Relaxed structures from a DFT study of the asymmetric 65° grain boundary (5 -2 11)/(-6 -1 9) in D022 Al3Ti

They can include metastable forms and reference structures, such as a clean host or a free molecule. Learned potentials proposed many of the starting structures, and made any amorphous part.

A form of the boundary (171 Al and 57 Ti atoms), relaxed in r2SCAN:
228
Lattice="7.4091 0 -0.0071 1.9743 16.111 -0.0069 -0.2094 2.8112 30.5226" pbc="T T T"
Al 4.692 8.056 0
Al 2.976 5.776 0.066
Ti 1.244 3.49 0.184
Al 6.954 1.207 0.412
Al 7.146 15.013 0.537
Al 5.436 12.726 0.752
Al 1.972 8.163 0.94
Ti 3.693 10.44 0.864
Al 7.663 5.898 0.969
Al 5.93 3.593 1.081
Ti 4.237 1.306 1.299
Al 4.402 15.126 1.409
Al 2.714 12.826 1.662
Al 8.364 10.542 1.776
Al 4.942 6 1.904
Ti 6.66 8.276 1.867
Al 3.231 3.706 1.989
Al 1.567 1.411 2.249
Ti 9.113 15.208 2.351
Al 7.4 12.932 2.604
Al 5.633 10.65 2.705
Al 0.506 3.804 2.847
Ti 2.227 6.105 2.811
Al 3.934 8.374 2.786
Al 6.236 1.509 3.232
Al 6.349 15.328 3.211
Al 2.872 10.749 3.623
Ti 4.722 13.032 3.612
Al 6.919 6.207 3.734
Ti 5.211 3.919 3.754
Al 1.222 8.471 3.767
Al 3.647 15.408 4.125
Al 3.701 1.639 4.264
Al 1.964 13.16 4.436
Ti 7.523 10.806 4.537
Al 2.504 4.035 4.621
Al 4.234 6.316 4.657
Al 5.877 8.553 4.702
Al 8.233 15.568 4.975
Ti 0.966 1.701 5.062
Al 4.73 10.887 5.442
Al 7.227 4.127 5.454
Al 1.518 6.372 5.583
Al 6.859 13.193 5.744
Ti 3.172 8.65 5.804
Ti 5.492 15.517 5.899
Al 4.509 4.074 6.308
Ti 6.038 1.756 6.36
Al 1.933 11.1 6.373
Ti 6.247 6.433 6.539
Al 7.784 8.765 6.579
Al 4.228 13.248 6.669
Al 2.746 15.673 6.788
Al 3.309 1.788 7.194
Ti 1.743 4.073 7.215
Al 3.647 6.35 7.365
Al 6.429 11.037 7.364
Al 7.375 15.565 7.656
Al 1.691 13.336 7.953
Al 6.517 4.136 8.107
Al 0.754 1.834 8.197
Al 1.19 6.572 8.235
Al 5.088 8.668 8.161
Ti 3.647 11.037 8.289
Al 4.633 15.655 8.593
Ti 6.36 13.377 8.807
Al 3.806 4.151 8.921
Al 5.458 1.904 9.158
Al 2.399 8.763 9.26
Al 8.246 11.119 9.272
Al 6.327 6.573 9.381
Ti 1.871 15.718 9.501
Al 1.069 4.248 9.825
Al 3.654 13.455 9.79
Ti 2.779 1.97 10.087
Al 5.476 11.172 10.132
Al 3.876 6.54 10.25
Al 6.568 15.805 10.427
Al 7.117 8.942 10.612
Ti 5.752 4.289 10.748
Al 8.333 13.53 10.739
Al 0.078 2.051 10.99
Ti 1.299 6.71 11.075
Al 2.708 11.272 11.1
Al 3.833 15.898 11.327
Ti 4.362 9.013 11.378
Al 3.044 4.421 11.6
Al 5.595 13.625 11.659
Al 4.784 2.138 11.92
Al 6.015 6.789 12.035
Ti 7.348 11.376 12.028
Al 8.528 15.997 12.249
Al 1.65 9.152 12.426
Al 0.351 4.557 12.472
Ti 2.875 13.737 12.595
Al 2.066 2.259 12.82
Al 3.303 6.94 12.937
Al 4.615 11.475 12.957
Ti 5.804 16.099 13.154
Al 5.039 4.659 13.381
Al 6.308 9.238 13.365
Al 7.553 13.834 13.502
Ti 6.782 2.378 13.728
Al 0.611 7.025 13.858
Al 1.883 11.576 13.887
Al 3.095 16.205 14.079
Ti 2.33 4.757 14.287
Al 3.593 9.351 14.337
Al 4.835 13.939 14.426
Al 4.066 2.482 14.636
Ti 5.3 7.123 14.792
Al 6.565 11.683 14.819
Al 7.786 16.322 14.977
Al 7.034 4.874 15.19
Ti 8.277 9.456 15.255
Al 2.111 14.038 15.333
Al 1.359 2.591 15.546
Al 2.58 7.229 15.704
Ti 3.845 11.79 15.731
Al 5.079 16.43 15.887
Al 4.31 4.974 16.098
Al 5.552 9.562 16.186
Ti 6.815 14.156 16.236
Al 6.05 2.708 16.445
Al 7.262 7.337 16.636
Al 8.534 11.888 16.665
Ti 2.363 16.535 16.795
Al 1.592 5.078 17.021
Al 4.106 14.253 17.142
Al 2.837 9.675 17.158
Ti 3.34 2.814 17.369
Al 4.53 7.438 17.566
Al 5.842 11.973 17.587
Al 7.079 16.653 17.703
Ti 6.27 5.176 17.928
Al 7.495 9.76 18.097
Al 8.794 14.355 18.051
Al 0.617 2.916 18.275
Ti 1.797 7.537 18.496
Al 3.13 12.124 18.488
Al 4.361 16.774 18.603
Al 3.55 5.287 18.864
Al 6.101 14.491 18.924
Ti 4.783 9.899 19.145
Al 5.312 3.014 19.197
Al 6.437 7.641 19.424
Ti 7.846 12.203 19.448
Al 9.067 16.862 19.533
Al 0.812 5.383 19.785
Ti 3.393 14.624 19.775
Al 2.028 9.971 19.911
Al 2.576 3.107 20.097
Al 5.269 12.373 20.273
Al 3.669 7.741 20.391
Ti 6.366 16.943 20.436
Al 5.491 5.458 20.733
Al 8.076 14.665 20.699
Ti 7.274 3.194 21.023
Al 2.818 12.339 21.142
Al 0.899 7.794 21.251
Al 6.746 10.15 21.264
Al 3.687 17.008 21.365
Al 5.339 14.762 21.603
Ti 2.785 5.536 21.716
Al 4.512 3.258 21.93
Ti 5.498 7.876 22.234
Al 7.955 12.341 22.288
Al 8.391 17.078 22.326
Al 4.057 10.244 22.362
Al 2.628 14.777 22.416
Al 7.453 5.576 22.57
Al 1.77 3.348 22.868
Al 2.716 7.875 23.159
Al 5.498 12.563 23.158
Ti 7.402 14.839 23.308
Al 5.836 17.124 23.329
Al 6.398 3.239 23.735
Al 4.917 5.664 23.854
Al 1.361 10.147 23.945
Ti 2.898 12.479 23.984
Al 7.211 7.812 24.151
Al 4.636 14.839 24.215
Ti 3.107 17.157 24.164
Ti 3.653 3.396 24.624
Ti 5.973 10.263 24.719
Al 2.286 5.72 24.779
Al 7.627 12.541 24.941
Al 4.415 8.026 25.081
Al 1.918 14.786 25.069
Al 0.911 3.345 25.548
Ti 8.179 17.212 25.462
Al 3.268 10.36 25.822
Al 4.911 12.597 25.866
Al 6.64 14.877 25.903
Ti 1.622 8.106 25.986
Al 7.181 5.753 26.087
Al 5.444 17.274 26.259
Al 5.498 3.504 26.399
Al 7.922 10.441 26.756
Al 2.226 12.706 26.79
Ti 3.933 14.994 26.769
Ti 4.423 5.881 26.911
Al 6.272 8.163 26.9
Al 2.796 3.585 27.312
Al 2.909 17.403 27.292
Al 5.211 10.538 27.737
Ti 6.918 12.808 27.712
Al 8.639 15.109 27.677
Al 3.512 8.263 27.818
Al 1.745 5.98 27.919
Ti 0.032 3.704 28.172
Al 7.578 17.501 28.274
Al 5.914 15.207 28.534
Al 4.203 12.912 28.619
Al 0.781 8.37 28.748
Ti 2.485 10.637 28.656
Al 6.431 6.086 28.862
Al 4.743 3.786 29.114
Ti 4.908 17.606 29.224
Al 3.215 15.319 29.443
Al 7.173 10.749 29.584
Al 1.482 13.014 29.555
Ti 5.452 8.473 29.659
Al 3.709 6.187 29.771
Al 1.999 3.899 29.986
Al 2.191 17.706 30.111
Ti 7.901 15.423 30.339
Al 6.168 13.136 30.457

A form of the boundary (171 Al and 57 Ti atoms), relaxed in r2SCAN:
228
Lattice="7.4091 0 -0.0034 1.9743 16.111 0.0124 0.0969 4.1027 30.4575" pbc="T T T"
Al 2.968 5.783 0.065
Al 1.241 3.497 0.183
Al 6.917 1.202 0.359
Ti 7.166 15.017 0.561
Al 5.433 12.722 0.733
Al 1.975 8.163 0.925
Al 3.692 10.43 0.867
Ti 7.663 5.89 0.972
Al 5.92 3.606 1.089
Al 4.199 1.307 1.258
Al 4.451 15.114 1.467
Ti 2.707 12.828 1.639
Al 8.378 10.541 1.796
Al 4.946 6.004 1.907
Al 6.675 8.273 1.881
Ti 3.213 3.701 2.006
Al 1.495 1.404 2.16
Al 9.143 15.221 2.379
Al 7.4 12.925 2.573
Ti 5.654 10.648 2.719
Al 2.274 6.137 2.816
Al 3.931 8.392 2.827
Al 0.511 3.811 2.883
Ti 6.185 1.518 3.066
Al 6.426 15.324 3.281
Al 4.676 13.027 3.483
Al 6.95 6.194 3.716
Al 2.899 10.753 3.65
Al 5.187 3.918 3.811
Ti 1.221 8.501 3.873
Al 3.486 1.611 3.98
Ti 3.724 15.425 4.195
Al 1.948 13.164 4.416
Al 5.876 8.604 4.623
Al 7.549 10.873 4.617
Al 2.496 3.989 4.704
Ti 4.275 6.329 4.768
Al 0.769 1.694 4.871
Al 8.4 15.546 5.105
Ti 6.666 13.299 5.393
Ti 7.184 4.057 5.519
Al 1.708 6.41 5.474
Al 4.796 11.004 5.465
Al 5.486 1.832 5.797
Al 3.226 8.761 6.026
Al 5.68 15.687 6.036
Al 3.938 13.407 6.21
Al 6.772 6.618 6.361
Ti 1.995 11.176 6.438
Al 4.5 4.178 6.48
Ti 2.79 1.978 6.722
Al 2.952 15.866 6.85
Al 7.975 8.954 7.183
Al 6.637 11.379 7.341
Ti 1.756 4.492 7.356
Al 8.832 13.639 7.5
Al 7.559 2.182 7.566
Al 4.57 6.95 7.552
Ti 7.629 16.011 7.775
Al 6.512 4.6 8.126
Al 3.741 11.657 8.305
Al 2.126 6.946 8.396
Al 6.258 13.803 8.475
Al 5.352 9.369 8.709
Al 4.951 16.214 8.661
Al 5.049 2.328 8.752
Ti 3.931 4.734 9.024
Ti 6.929 7.066 9.177
Al 8.368 11.643 9.255
Ti 2.56 9.419 9.467
Al 2.132 16.436 9.512
Al 2.495 2.541 9.619
Al 3.754 14.081 9.764
Al 1.219 4.937 9.9
Al 4.216 7.257 10.186
Ti 5.583 11.773 10.18
Al 6.805 16.404 10.448
Al 7.258 9.557 10.553
Ti 8.429 14.161 10.565
Al 5.918 5.055 10.709
Al 7.553 2.719 10.982
Al 1.498 7.4 11.091
Al 2.828 11.917 11.077
Ti 4.023 16.532 11.334
Al 4.501 9.684 11.486
Al 3.241 5.139 11.6
Al 5.732 14.259 11.584
Ti 4.868 2.811 11.729
Al 6.224 7.475 12.002
Al 7.49 12.04 12.001
Al 8.712 16.657 12.241
Al 1.791 9.803 12.45
Ti 0.522 5.201 12.456
Al 3.001 14.379 12.524
Al 2.221 2.927 12.718
Ti 3.512 7.578 12.93
Al 4.754 12.139 12.938
Al 5.97 16.778 13.114
Al 5.235 5.323 13.368
Ti 6.473 9.912 13.365
Al 7.682 14.492 13.45
Al 6.917 3.031 13.682
Al 0.789 7.674 13.83
Ti 2.021 12.25 13.85
Al 3.259 16.89 14.047
Al 2.511 5.424 14.256
Al 3.753 10.012 14.291
Ti 4.972 14.614 14.375
Al 4.208 3.139 14.567
Al 5.479 7.791 14.763
Al 6.711 12.357 14.78
Ti 7.942 16.982 14.943
Al 7.217 5.521 15.172
Al 8.438 10.119 15.224
Al 2.25 14.718 15.282
Ti 1.525 3.257 15.511
Al 2.755 7.882 15.674
Al 3.987 12.448 15.691
Al 5.258 17.1 15.887
Ti 4.494 5.625 16.079
Al 5.714 10.227 16.163
Al 6.955 14.815 16.198
Al 6.207 3.349 16.407
Ti 7.446 7.989 16.605
Al 8.677 12.565 16.624
Al 2.549 17.208 16.772
Al 1.785 5.747 17.004
Ti 2.993 10.327 17.089
Al 4.232 14.916 17.086
Al 3.496 3.461 17.34
Al 4.713 8.1 17.516
Ti 5.955 12.661 17.524
Al 7.245 17.312 17.736
Al 6.466 5.86 17.93
Al 7.675 10.436 18.005
Ti 8.944 15.038 17.998
Al 0.755 3.582 18.213
Al 1.976 8.199 18.453
Al 3.242 12.764 18.452
Ti 4.598 17.428 18.725
Al 3.734 5.98 18.87
Al 6.225 15.1 18.854
Al 4.966 10.555 18.968
Ti 5.443 3.707 19.12
Al 6.638 8.322 19.378
Al 7.968 12.839 19.363
Al 1.914 17.52 19.472
Al 3.548 15.184 19.745
Ti 1.037 6.078 19.89
Al 2.209 10.681 19.902
Al 2.662 3.834 20.006
Ti 3.884 8.465 20.274
Al 5.25 12.982 20.268
Al 8.248 15.301 20.554
Al 5.713 6.158 20.69
Al 6.971 17.697 20.835
Al 7.334 3.803 20.942
Ti 6.907 10.82 20.987
Al 1.099 8.596 21.199
Ti 2.537 13.173 21.277
Ti 5.535 15.505 21.43
Al 4.115 10.87 21.745
Al 4.417 17.911 21.702
Al 4.516 4.024 21.793
Al 3.208 6.436 21.979
Al 5.726 8.582 22.149
Al 7.341 13.293 22.058
Al 2.955 15.639 22.328
Ti 1.838 4.228 22.679
Al 4.897 13.289 22.902
Al 1.907 18.057 22.888
Al 0.635 6.6 22.954
Al 2.829 8.86 23.113
Ti 7.71 15.747 23.098
Al 1.492 11.285 23.271
Al 6.514 4.372 23.604
Ti 6.677 18.261 23.732
Ti 7.471 9.063 24.016
Al 4.966 16.061 23.975
Al 2.695 13.621 24.094
Al 5.528 6.832 24.244
Al 3.787 4.552 24.418
Al 6.241 11.478 24.428
Al 3.98 18.406 24.658
Ti 2.283 16.182 24.935
Al 4.671 9.235 24.989
Al 7.759 13.829 24.981
Ti 2.8 6.939 25.061
Al 1.067 4.693 25.349
Al 8.697 18.545 25.583
Ti 5.192 13.91 25.686
Al 1.917 9.365 25.837
Al 3.591 11.635 25.831
Al 6.97 16.25 25.75
Al 7.519 7.075 26.039
Ti 5.742 4.814 26.259
Al 5.981 18.628 26.474
Ti 8.246 11.738 26.581
Al 4.279 16.321 26.643
Al 2.516 14.044 26.738
Al 6.567 9.486 26.804
Al 4.79 7.212 26.972
Al 3.041 4.915 27.174
Ti 3.281 18.721 27.389
Al 5.536 11.847 27.627
Al 7.193 14.102 27.638
Al 8.956 16.428 27.571
Ti 3.813 9.591 27.735
Al 2.066 7.314 27.881
Al 0.324 5.017 28.075
Al 7.971 18.835 28.294
Ti 6.254 16.538 28.448
Al 4.521 14.235 28.547
Al 2.791 11.966 28.573
Al 1.088 9.698 28.659
Ti 6.759 7.411 28.815
Al 5.016 5.124 28.987
Al 5.268 18.932 29.196
Al 3.546 16.633 29.365
Al 7.492 12.076 29.529
Ti 1.804 14.349 29.483
Al 5.774 9.808 29.587
Al 4.033 7.517 29.721
Ti 2.301 5.221 29.893
Al 2.549 19.036 30.095
Al 8.225 16.742 30.271
Al 6.498 14.455 30.389
Ti 4.789 12.158 30.457

A form of the boundary (183 Al and 61 Ti atoms), relaxed in r2SCAN:
244
Lattice="7.4091 0 -0.0039 1.9743 16.111 -0.0063 -1.9099 3.1273 32.643" pbc="T T T"
Al 0 0 0
Al 7.666 13.82 0.215
Ti 5.929 11.536 0.347
Al 4.195 9.256 0.44
Al 2.47 6.979 0.481
Al 0.745 4.677 0.567
Ti 6.415 2.397 0.696
Al 4.686 0.112 0.889
Al 4.964 13.919 1.143
Al 3.203 11.65 1.27
Al 7.164 7.075 1.407
Ti 1.476 9.373 1.367
Al 5.44 4.786 1.482
Al 3.716 2.502 1.634
Ti 1.97 0.198 1.817
Al 2.225 14.043 2.077
Al 7.875 11.76 2.203
Ti 4.449 7.194 2.318
Al 6.165 9.467 2.278
Al 2.724 4.892 2.377
Al 1.019 2.599 2.534
Al 6.646 0.331 2.679
Al 5.139 11.842 3.113
Ti 6.98 14.155 3.101
Al 1.739 7.301 3.237
Ti 7.445 4.974 3.282
Al 3.453 9.583 3.252
Al 5.713 2.709 3.471
Al 3.926 0.433 3.589
Al 4.244 14.229 3.853
Ti 2.377 11.944 4.036
Al 6.464 7.426 4.141
Al 4.733 5.095 4.159
Al 8.112 9.673 4.178
Al 1.184 0.544 4.432
Ti 3.054 2.777 4.517
Al 2.056 5.213 5.042
Al 6.99 12.009 4.957
Al 3.764 7.481 5.059
Al 0.348 2.928 5.247
Ti 5.835 0.562 5.34
Ti 5.401 9.779 5.277
Al 1.805 14.373 5.285
Al 6.745 5.305 5.849
Al 4.211 12.256 5.884
Ti 1.069 7.566 6.016
Al 2.62 9.906 6.028
Al 6.607 14.379 6.193
Al 3.194 0.63 6.277
Al 5.415 2.921 6.614
Ti 4.059 5.259 6.766
Al 1.328 12.201 6.85
Al 5.884 7.545 6.887
Ti 0.474 0.863 7.072
Al 2.83 2.978 7.522
Al 7.4 9.841 7.539
Al 4.035 14.528 7.455
Al 1.433 5.433 7.646
Al 3.409 7.771 7.678
Ti 5.984 12.186 7.773
Al 7.079 16.745 8.063
Ti 1.368 14.535 8.307
Al 6.119 5.306 8.43
Al 0.379 3.108 8.692
Al 4.747 9.9 8.689
Al 3.199 12.275 8.742
Al 1.18 7.791 8.887
Ti 4.32 16.857 9.042
Al 3.412 5.34 9.336
Al 6.044 14.58 9.271
Ti 5.101 3.082 9.525
Al 7.838 12.322 9.606
Al 6.196 7.651 9.763
Al 1.586 16.932 9.893
Al 2.079 10.095 10.092
Ti 0.686 5.406 10.236
Al 3.321 14.659 10.229
Al 2.443 3.17 10.5
Ti 3.64 7.83 10.523
Al 5.078 12.397 10.573
Ti 6.732 10.131 10.832
Al 6.25 17.02 10.827
Al 5.395 5.531 11.103
Al 7.988 14.764 11.15
Al -0.267 3.255 11.413
Al 0.964 7.905 11.529
Ti 2.314 12.509 11.512
Al 3.501 17.129 11.764
Al 4.018 10.276 11.895
Al 2.705 5.675 11.961
Ti 5.258 14.876 12.087
Al 4.428 3.38 12.321
Al 5.646 8.061 12.417
Al 6.987 12.612 12.431
Ti 8.183 17.226 12.66
Al 1.259 10.368 12.835
Al -0.016 5.772 12.873
Al 2.522 14.967 13.006
Ti 1.732 3.503 13.239
Al 2.975 8.141 13.326
Al 4.257 12.718 13.366
Al 5.466 17.339 13.589
Ti 4.692 5.869 13.779
Al 5.967 10.474 13.789
Al 7.208 15.077 13.931
Al 6.423 3.603 14.143
Ti 0.258 8.238 14.25
Al 1.526 12.816 14.293
Al 2.738 17.45 14.494
Al 1.99 5.986 14.678
Ti 3.244 10.581 14.704
Al 4.484 15.182 14.845
Al 3.715 3.715 15.059
Al 4.954 8.338 15.163
Ti 6.21 12.928 15.215
Al 7.432 17.557 15.411
Al 6.68 6.09 15.591
Al 0.524 10.68 15.631
Ti 1.765 15.294 15.759
Al 0.998 3.83 15.964
Al 2.243 8.446 16.083
Al 3.493 13.034 16.134
Ti 4.715 17.669 16.315
Al 3.963 6.194 16.509
Al 5.213 10.781 16.56
Al 6.458 15.398 16.679
Ti 5.691 3.934 16.884
Al 6.932 8.547 17.012
Al 0.776 13.137 17.052
Al 0.024 1.67 17.232
Ti 1.246 6.299 17.428
Al 2.502 10.89 17.48
Al 3.741 15.513 17.584
Al 2.972 4.045 17.798
Ti 4.213 8.647 17.939
Al 5.466 13.241 17.965
Al 4.718 1.777 18.149
Al 5.931 6.412 18.35
Ti 7.198 10.989 18.393
Al 1.034 15.625 18.5
Al 0.249 4.15 18.712
Al 1.489 8.753 18.854
Ti 2.765 13.359 18.864
Al 1.99 1.888 19.054
Al 3.2 6.51 19.277
Al 4.482 11.087 19.317
Ti 5.724 15.725 19.404
Al 4.935 4.26 19.637
Al 6.197 8.859 19.808
Al 7.472 13.455 19.77
Ti -0.727 2.002 19.983
Al 0.469 6.616 20.212
Al 1.81 11.167 20.226
Al 3.029 15.848 20.322
Ti 2.198 4.351 20.556
Al 3.439 8.951 20.748
Al 4.751 13.552 20.682
Al 3.955 2.098 20.879
Ti 5.142 6.719 21.131
Al 6.493 11.323 21.114
Al 7.723 15.973 21.23
Al -0.532 4.463 21.493
Al 2.062 13.696 21.54
Al 1.206 2.207 21.816
Ti 0.724 9.097 21.811
Al 2.378 6.831 22.07
Ti 3.816 11.397 22.12
Al 5.014 16.057 22.144
Al 4.135 4.568 22.414
Ti 6.77 13.821 22.407
Al 5.377 9.133 22.551
Al 5.871 2.296 22.75
Al 1.26 11.577 22.88
Al -0.382 6.906 23.037
Ti 2.356 16.145 23.118
Al 4.044 13.887 23.307
Al 1.412 4.648 23.372
Ti 3.137 2.371 23.601
Al 6.277 11.436 23.756
Al 4.257 6.953 23.901
Al 2.709 9.328 23.954
Al 7.077 16.12 23.951
Al 1.337 13.922 24.213
Ti 6.088 4.693 24.336
Al 0.378 2.482 24.58
Ti 1.473 7.042 24.87
Al 4.047 11.456 24.965
Al 6.023 13.795 24.997
Al 0.056 9.386 25.104
Al 4.627 16.25 25.121
Al 3.421 4.7 25.188
Ti 6.982 18.365 25.571
Al 6.128 7.026 25.793
Al 1.572 11.682 25.756
Ti 3.398 13.969 25.877
Al 2.042 16.307 26.029
Al 0.85 4.849 26.45
Al 4.263 18.597 26.366
Al 4.836 9.322 26.615
Ti 6.387 11.662 26.627
Al 3.245 6.971 26.759
Al 0.712 13.923 26.794
Ti 1.621 18.666 27.303
Al 5.652 4.855 27.358
Ti 2.056 9.448 27.366
Al 7.108 16.3 27.396
Al 3.693 11.747 27.584
Al 5.4 14.015 27.601
Al 0.467 7.219 27.686
Ti 4.402 16.45 28.126
Al 6.272 18.684 28.211
Al -0.656 9.555 28.465
Al 0.993 11.801 28.502
Al 2.723 14.132 28.484
Ti 5.079 7.283 28.607
Al 3.212 4.998 28.79
Al 3.53 18.794 29.054
Al 1.743 16.519 29.172
Al 4.003 9.644 29.391
Al 5.717 11.927 29.406
Ti 0.012 14.253 29.361
Ti 0.476 5.072 29.542
Al 2.318 7.385 29.53
Al 0.811 18.897 29.964
Al 6.437 16.628 30.109
Ti 3.008 12.033 30.325
Al 4.732 14.336 30.266
Al -0.419 7.468 30.44
Al 1.291 9.76 30.365
Al 5.232 5.184 30.566
Ti 5.487 19.029 30.826
Al 3.741 16.725 31.009
Al 0.292 12.152 31.236
Al 2.016 14.441 31.161
Ti 5.981 9.855 31.276
Al 4.254 7.577 31.373
Al 2.492 5.309 31.5
Al 2.77 19.115 31.754
Ti 1.041 16.831 31.947
Al 6.711 14.55 32.076
Al 3.262 9.971 32.203
Al 4.987 12.249 32.162
Ti 1.528 7.692 32.296
Al -0.209 5.408 32.428

A form of the boundary (171 Al and 57 Ti atoms), relaxed in r2SCAN:
228
Lattice="7.4091 0 -0.0022 1.9743 16.111 -0.0064 0.0832 3.2722 30.5195" pbc="T T T"
Al 2.979 5.783 0.04
Ti 4.692 8.056 0
Al 1.256 3.495 0.155
Al 6.957 1.2 0.393
Ti 7.15 15.013 0.56
Al 5.421 12.732 0.766
Ti 7.663 5.892 0.932
Al 1.976 8.164 0.921
Al 3.683 10.43 0.898
Al 5.934 3.604 1.04
Al 4.242 1.296 1.279
Al 4.413 15.129 1.45
Ti 2.689 12.837 1.67
Al 8.363 10.539 1.812
Al 4.956 6.011 1.873
Al 6.678 8.273 1.886
Ti 3.239 3.692 1.961
Al 1.532 1.417 2.24
Al 9.11 15.23 2.39
Al 7.387 12.919 2.608
Ti 5.633 10.646 2.743
Al 0.521 3.83 2.803
Al 2.269 6.145 2.774
Al 3.933 8.383 2.829
Ti 6.292 1.532 3.225
Al 6.361 15.311 3.261
Al 4.64 13.018 3.537
Al 5.247 3.953 3.701
Al 6.966 6.209 3.689
Al 2.877 10.731 3.663
Ti 1.236 8.482 3.89
Al 3.61 1.618 3.986
Ti 3.642 15.404 4.176
Al 2.546 4.036 4.514
Al 1.916 13.123 4.479
Al 5.878 8.571 4.639
Al 7.526 10.847 4.608
Ti 4.257 6.284 4.71
Al 8.263 15.485 5.074
Al 1.246 1.765 5.333
Ti 7.239 4.032 5.398
Al 1.658 6.36 5.489
Al 4.752 10.97 5.478
Ti 6.619 13.256 5.485
Al 5.523 15.736 5.978
Al 3.25 8.646 6.096
Al 6.086 1.773 6.212
Al 4.664 4.172 6.325
Al 3.879 13.373 6.311
Al 6.649 6.495 6.352
Ti 1.952 11.029 6.436
Al 2.705 15.738 6.851
Ti 1.981 4.24 7.084
Al 8.001 8.734 7.219
Al 6.621 11.135 7.345
Al 3.585 1.943 7.389
Al 4.43 6.636 7.547
Al 8.803 13.433 7.647
Ti 7.442 15.766 7.758
Al 6.671 4.169 8.008
Al 3.793 11.29 8.249
Ti 0.94 1.952 8.264
Al 2.056 6.595 8.423
Al 6.216 13.518 8.601
Al 5.377 9.013 8.719
Al 4.721 15.876 8.686
Ti 3.986 4.299 8.954
Al 5.657 2.042 9.196
Ti 6.901 6.694 9.166
Al 8.375 11.289 9.253
Ti 2.593 9.04 9.477
Al 1.986 15.909 9.516
Al 1.26 4.422 9.764
Al 3.689 13.639 9.841
Al 2.967 2.143 10.123
Al 4.231 6.816 10.196
Ti 5.561 11.395 10.208
Al 6.682 15.998 10.45
Al 5.973 4.563 10.649
Al 7.269 9.166 10.562
Ti 8.384 13.74 10.672
Al 0.249 2.27 11.013
Al 1.497 6.969 11.078
Al 2.806 11.489 11.125
Ti 3.95 16.102 11.348
Al 4.509 9.266 11.5
Al 3.246 4.676 11.566
Al 5.693 13.847 11.652
Ti 4.963 2.395 11.924
Al 6.235 7.043 11.994
Al 7.476 11.611 12.043
Al 8.66 16.218 12.261
Ti 0.543 4.77 12.439
Al 1.791 9.368 12.476
Al 2.971 13.944 12.595
Al 2.247 2.495 12.826
Ti 3.512 7.144 12.927
Al 4.735 11.711 12.985
Al 5.941 16.328 13.163
Al 5.247 4.888 13.356
Ti 6.474 9.485 13.389
Al 7.665 14.058 13.509
Al 6.956 2.612 13.731
Al 0.793 7.238 13.835
Ti 2.004 11.811 13.906
Al 3.228 16.435 14.071
Al 2.52 4.991 14.26
Al 3.75 9.58 14.322
Ti 4.952 14.17 14.439
Al 4.239 2.717 14.626
Al 5.486 7.357 14.765
Al 6.696 11.921 14.832
Ti 7.925 16.55 14.973
Al 7.224 5.097 15.177
Al 8.433 9.686 15.258
Al 2.233 14.275 15.344
Ti 1.533 2.822 15.548
Al 2.762 7.451 15.688
Al 3.972 12.015 15.756
Al 5.219 16.655 15.895
Ti 4.505 5.203 16.081
Al 5.707 9.792 16.199
Al 6.938 14.381 16.26
Al 6.23 2.938 16.45
Ti 7.454 7.562 16.615
Al 8.665 12.134 16.685
Al 2.502 16.76 16.79
Al 1.793 5.315 17.012
Ti 2.983 9.888 17.131
Al 4.211 14.484 17.165
Al 3.517 3.044 17.358
Al 4.723 7.661 17.536
Ti 5.946 12.228 17.594
Al 7.211 16.877 17.694
Al 6.487 5.428 17.926
Al 7.667 10.004 18.045
Ti 8.914 14.603 18.082
Al 0.798 3.154 18.259
Al 1.982 7.761 18.478
Al 3.223 12.33 18.527
Ti 4.495 16.977 18.596
Al 3.765 5.525 18.869
Al 4.949 10.106 19.021
Al 6.211 14.697 18.955
Ti 5.508 3.27 19.172
Al 6.652 7.883 19.396
Al 7.96 12.404 19.442
Al 9.209 17.102 19.508
Ti 1.073 5.632 19.848
Al 3.485 14.809 19.872
Al 2.189 10.206 19.959
Al 2.775 3.374 20.071
Ti 3.897 7.977 20.313
Al 5.226 12.556 20.325
Al 6.49 17.23 20.398
Al 5.769 5.733 20.68
Al 8.198 14.95 20.756
Al 7.472 3.463 21.004
Ti 6.865 10.333 21.044
Al 1.083 8.083 21.268
Al 3.801 17.33 21.325
Ti 2.557 12.679 21.354
Ti 5.472 15.073 21.567
Al 4.737 3.497 21.835
Al 4.081 10.359 21.802
Al 3.241 5.855 21.92
Al 7.401 12.778 22.098
Al 5.665 8.083 22.272
Ti 8.518 17.42 22.257
Al 2.786 15.203 22.512
Ti 2.016 3.606 22.763
Al 0.655 5.94 22.873
Al 5.028 12.737 22.974
Al 5.872 17.429 23.131
Al 2.836 8.237 23.175
Al 1.457 10.638 23.302
Ti 7.476 15.132 23.437
Al 6.753 3.634 23.67
Ti 7.505 8.343 24.085
Al 5.578 6 24.21
Al 2.809 12.877 24.168
Al 4.794 15.2 24.195
Al 3.371 17.599 24.309
Al 6.208 10.726 24.425
Al 3.934 3.637 24.542
Ti 2.838 6.116 25.036
Al 4.706 8.402 25.043
Al 7.799 13.013 25.032
Ti 2.219 15.341 25.123
Al 8.212 17.607 25.188
Al 1.195 3.887 25.447
Ti 5.201 13.088 25.811
Al 1.932 8.525 25.912
Al 3.58 10.801 25.882
Al 7.542 6.249 26.041
Al 6.911 15.336 26.007
Ti 5.816 3.968 26.345
Al 5.848 17.754 26.535
Ti 8.222 10.89 26.63
Al 2.491 13.163 26.831
Al 4.211 15.419 26.819
Al 6.581 8.641 26.858
Al 4.817 6.354 26.984
Al 3.097 4.062 27.26
Ti 3.166 17.841 27.296
Al 5.524 10.989 27.692
Al 7.188 13.227 27.746
Al 8.937 15.542 27.718
Ti 3.825 8.726 27.778
Al 2.071 6.453 27.912
Al 0.348 4.142 28.13
Al 7.925 17.955 28.281
Al 2.779 11.099 28.635
Al 4.502 13.361 28.647
Ti 6.218 15.681 28.56
Al 1.094 8.833 28.709
Ti 6.769 6.536 28.851
Al 5.044 4.243 29.071
Al 5.216 18.076 29.242
Al 3.523 15.769 29.481
Al 5.775 8.942 29.623
Al 7.482 11.208 29.6
Ti 1.795 13.48 29.589
Al 4.037 6.64 29.755
Ti 2.308 4.359 29.961
Al 2.501 18.173 30.127
Al 8.202 15.877 30.366
Al 6.479 13.589 30.481
